Relaxed surfaces of Ti2AlRe (Pmma)

Miller indices refer to the conventional cell with roughly a = 4.4 Å, b = 3.1 Å, c = 8.9 Å. A slab's termination, or an adsorbate's site, needn't be the most stable one. Unless it was free, the lattice is the bulk crystal's, which may come from another functional.

A (001) slab (2 Al, 2 Re and 4 Ti atoms), relaxed in r2SCAN:
8
Lattice="3.2135 0 0 0 4.3922 0 0 0 21.2447" pbc="T T F"
Ti 1.607 1.098 7.415
Al 0 3.294 7.42
Re 0 1.098 9.431
Ti 1.607 3.294 9.657
Ti 1.607 1.098 11.588
Re 0 3.294 11.814
Al 0 1.098 13.825
Ti 1.607 3.294 13.83
